Relaxed structures: Fd-3m MgAl2O4(111) on R-3 CaPtF6(01-12)

2 cells of MgAl2O4(111) on 2 of CaPtF6(01-12), with [1-10] along [01-1-1]; the film is strained by +2.6% and +1.4% in the plane and −0.8% along its normal. The learned potential PET-MAD placed the film on the substrate, for up to three pairs of terminations. DFT then relaxed up to 6 Å on each side of the interface, with the rest of the substrate held and the rest of the film rigid, and the same atoms of each slab alone.

The interface (32 Al, 10 Ca, 60 F, 16 Mg, 64 O and 10 Pt atoms), relaxed in r2SCAN+rVV10:
192
Lattice="0 5.7775 0 -10.1351 0 0 0 0 51.2" pbc="T T F"
F -6.671 0.218 6.709
F -1.604 0.218 6.709
F -8.251 3.914 7.727
F -3.183 3.914 7.727
F -9.07 0.809 7.778
F -4.002 0.809 7.778
Pt -7.51 5.602 8.373
Pt -2.443 5.602 8.373
Ca -9.995 2.684 8.502
Ca -4.927 2.684 8.502
F -6.787 1.51 9.017
F -1.72 1.51 9.017
F -5.953 4.605 8.955
F -0.885 4.605 8.955
F -8.353 5.184 10.113
F -3.285 5.184 10.113
F -9.25 2.327 10.535
F -4.182 2.327 10.535
F -5.777 0.303 11.608
F -0.709 0.303 11.608
F -6.614 2.965 11.568
F -1.546 2.965 11.568
Pt -5.067 1.999 12.234
Pt 0 1.999 12.234
Ca -7.601 4.888 12.234
Ca -2.534 4.888 12.234
F -8.571 1.044 12.894
F -3.504 1.044 12.894
F -9.427 3.704 12.853
F -4.359 3.704 12.853
F -5.923 1.666 13.951
F -0.856 1.666 13.951
F -6.746 4.555 14.302
F -1.678 4.555 14.302
F -8.31 2.516 15.4
F -3.242 2.516 15.4
F -9.165 5.176 15.359
F -4.098 5.176 15.359
Ca -5.067 1.333 16.019
Ca 0 1.333 16.019
Pt -7.601 4.221 16.019
Pt -2.534 4.221 16.019
F -6.893 0.149 16.637
F -1.825 0.149 16.637
F -6.037 3.267 16.678
F -0.97 3.267 16.678
F -8.457 3.888 17.736
F -3.389 3.888 17.736
F -9.279 1 18.086
F -4.212 1 18.086
F -6.631 1.621 19.144
F -1.564 1.621 19.144
F -5.776 4.739 19.184
F -0.708 4.739 19.184
Pt -5.074 0.657 19.792
Pt -0.008 0.673 19.779
Ca -2.516 3.54 19.813
Ca -7.589 3.556 19.824
F -4.379 2.387 20.337
F -9.444 2.38 20.369
F -8.584 5.496 20.425
F -3.53 5.454 20.437
F -5.902 0.214 21.499
F -0.917 0.431 21.473
F -6.69 2.873 21.825
F -1.748 3.593 21.938
F -3.556 1.38 22.666
F -9.011 3.808 22.677
F -8.561 1.068 23.017
Ca -0.229 5.439 23.426
Pt -7.646 2.714 23.504
Pt -2.35 2.641 23.567
Ca -5.003 5.756 23.605
F -6.743 4.35 24.023
F -6.268 1.652 24.364
F -1.119 3.774 24.619
F -3.633 4.898 25.002
F -0.641 0.862 25.208
F -8.628 2.605 25.166
F -2.92 1.828 25.283
Al -1.529 1.674 26.493
Mg -3.238 4.617 26.833
Mg -8.291 1.801 26.917
O -0.022 1.771 27.548
O -2.23 3.04 27.502
O -2.259 0.42 27.552
O -7.387 0.273 27.674
O -7.37 3.274 27.731
O -9.94 4.655 27.747
O -4.947 4.653 27.737
O -4.867 1.764 27.769
Al -5.758 0.304 28.597
Al -5.743 3.236 28.618
Al -0.644 3.224 28.642
Al -8.234 4.669 28.6
Al -0.642 0.291 28.668
Al -3.209 1.752 28.663
O -1.514 1.758 29.594
O -6.582 4.676 29.643
O -9.222 0.171 29.769
O -4.101 0.491 29.773
O -6.344 1.77 29.785
O -4.097 3.036 29.767
O -9.223 3.355 29.766
O -1.314 4.644 29.761
Mg -8.224 1.764 30.331
Mg -3.186 4.652 30.344
Al -4.871 1.762 30.961
Al -9.932 4.649 30.964
Mg -1.492 1.763 31.543
Mg -6.564 4.654 31.558
O -0.538 0.161 32.185
O -5.608 0.476 32.186
O -3.367 1.765 32.179
O -5.605 3.05 32.185
O -0.54 3.365 32.186
O -8.435 4.654 32.179
O -8.233 1.764 32.297
O -3.165 4.652 32.297
Al -9.083 0.319 33.273
Al -4.013 0.32 33.271
Al -6.548 1.763 33.273
Al -9.081 3.208 33.271
Al -4.016 3.208 33.273
Al -1.481 4.652 33.273
O -4.865 1.762 34.248
O -9.932 4.651 34.248
O -2.422 0.162 34.359
O -7.492 0.477 34.36
O -9.729 1.764 34.364
O -7.49 3.051 34.359
O -2.424 3.366 34.36
O -4.662 4.653 34.364
Mg -1.472 1.764 34.976
Mg -6.539 4.652 34.976
Al -8.238 1.764 35.581
Al -3.17 4.652 35.581
Mg -4.869 1.763 36.187
Mg -9.936 4.652 36.187
O -3.916 0.161 36.803
O -8.986 0.476 36.804
O -6.746 1.765 36.797
O -8.983 3.05 36.803
O -3.919 3.365 36.804
O -1.678 4.654 36.797
O -1.476 1.764 36.915
O -6.543 4.652 36.915
Al -7.392 0.32 37.889
Al -2.326 0.319 37.891
Al -9.927 1.763 37.891
Al -7.394 3.208 37.891
Al -2.324 3.208 37.889
Al -4.859 4.652 37.891
O -8.243 1.762 38.866
O -3.175 4.651 38.866
O -5.8 0.162 38.977
O -0.735 0.477 38.978
O -2.973 1.764 38.982
O -0.733 3.051 38.977
O -5.802 3.366 38.978
O -8.04 4.653 38.982
Mg -4.85 1.763 39.632
Mg -9.911 4.652 39.673
Al -1.502 1.765 40.181
Al -6.521 4.652 40.215
Mg -8.178 1.762 40.781
Mg -3.213 4.654 40.838
O -7.333 0.154 41.387
O -2.153 0.454 41.374
O -10.04 1.766 41.436
O -2.151 3.078 41.371
O -7.332 3.37 41.387
O -5.075 4.652 41.385
O -4.788 1.761 41.536
O -9.899 4.656 41.724
Al -0.686 0.407 42.481
Al -0.688 3.126 42.48
Al -8.053 4.65 42.47
Al -5.603 0.325 42.626
Al -3.194 1.762 42.643
Al -5.602 3.199 42.625
O -3.991 0.385 43.487
O -6.357 1.762 43.47
O -1.444 1.765 43.456
O -3.993 3.137 43.487
O -6.529 4.651 43.466
O -9.14 0.223 43.814
O -9.134 3.313 43.804
O -1.315 4.649 43.792
Mg -8.072 1.767 44.021
Mg -3.213 4.649 44.145
Al -9.9 4.653 44.518

The strained slab of Fd-3m MgAl2O4(111) alone (32 Al, 16 Mg and 64 O atoms), relaxed in r2SCAN+rVV10:
112
Lattice="0 5.7775 0 -10.1351 0 0 0 0 32" pbc="T T F"
Al -1.493 1.744 7.14
Mg -8.164 1.743 7.455
Mg -3.345 4.633 7.518
O -2.256 0.372 7.717
O -2.257 3.115 7.717
O -10.064 1.743 7.772
O -7.393 0.225 8.082
O -4.855 1.743 8.092
O -7.393 3.261 8.083
O -9.945 4.632 8.107
O -5.04 4.632 8.105
Al -8.189 4.632 8.94
Al -5.787 0.288 8.959
Al -5.786 3.199 8.959
Al -0.561 0.201 9.102
Al -3.368 1.744 9.125
Al -0.561 3.286 9.103
O -1.508 1.744 9.809
O -6.605 4.632 10.047
O -1.364 4.632 10.126
O -9.24 0.166 10.199
O -4.07 0.46 10.188
O -6.315 1.744 10.183
O -4.071 3.028 10.187
O -9.24 3.321 10.2
Mg -8.175 1.744 10.755
Mg -3.223 4.632 10.807
Al -4.883 1.744 11.379
Al -9.889 4.633 11.411
Mg -1.49 1.744 11.919
Mg -6.548 4.633 11.961
O -0.529 0.142 12.602
O -5.599 0.458 12.604
O -3.358 1.746 12.597
O -5.596 3.031 12.602
O -0.532 3.346 12.604
O -8.426 4.635 12.597
O -8.224 1.744 12.714
O -3.156 4.633 12.714
Al -9.074 0.3 13.69
Al -4.005 0.3 13.689
Al -6.539 1.744 13.69
Al -9.072 3.189 13.689
Al -4.007 3.189 13.69
Al -1.472 4.633 13.69
O -4.856 1.744 14.666
O -9.923 4.632 14.666
O -2.413 0.143 14.777
O -7.483 0.458 14.777
O -9.72 1.745 14.782
O -7.481 3.032 14.777
O -2.415 3.347 14.777
O -4.653 4.634 14.782
Mg -1.463 1.745 15.393
Mg -6.531 4.633 15.393
Al -8.229 1.745 15.998
Al -3.162 4.633 15.998
Mg -4.86 1.744 16.605
Mg -9.928 4.633 16.605
O -3.907 0.142 17.22
O -8.978 0.458 17.222
O -6.737 1.746 17.215
O -8.975 3.031 17.22
O -3.91 3.346 17.222
O -1.669 4.635 17.215
O -1.467 1.744 17.332
O -6.535 4.633 17.332
Al -7.383 0.3 18.307
Al -2.318 0.3 18.308
Al -9.918 1.744 18.308
Al -7.385 3.189 18.308
Al -2.315 3.189 18.307
Al -4.85 4.633 18.308
O -8.234 1.744 19.284
O -3.167 4.632 19.284
O -5.792 0.143 19.395
O -0.726 0.458 19.395
O -2.964 1.745 19.4
O -0.724 3.032 19.395
O -5.794 3.347 19.395
O -8.031 4.634 19.4
Mg -4.842 1.744 20.05
Mg -9.902 4.633 20.091
Al -1.493 1.746 20.599
Al -6.512 4.633 20.633
Mg -8.169 1.743 21.198
Mg -3.205 4.635 21.256
O -7.324 0.135 21.805
O -2.144 0.435 21.792
O -2.142 3.059 21.789
O -7.323 3.351 21.804
O -5.066 4.633 21.802
O -10.031 1.746 21.853
O -4.78 1.742 21.954
O -9.89 4.637 22.141
Al -0.677 0.388 22.898
Al -0.679 3.107 22.897
Al -8.044 4.631 22.888
Al -5.594 0.306 23.043
Al -5.593 3.18 23.043
Al -3.185 1.743 23.06
O -3.983 0.366 23.904
O -6.349 1.743 23.887
O -1.435 1.746 23.873
O -3.985 3.118 23.905
O -6.52 4.632 23.884
O -9.131 0.204 24.232
O -9.125 3.294 24.221
O -1.306 4.63 24.21
Mg -8.063 1.748 24.438
Mg -3.204 4.63 24.562
Al -9.892 4.634 24.936
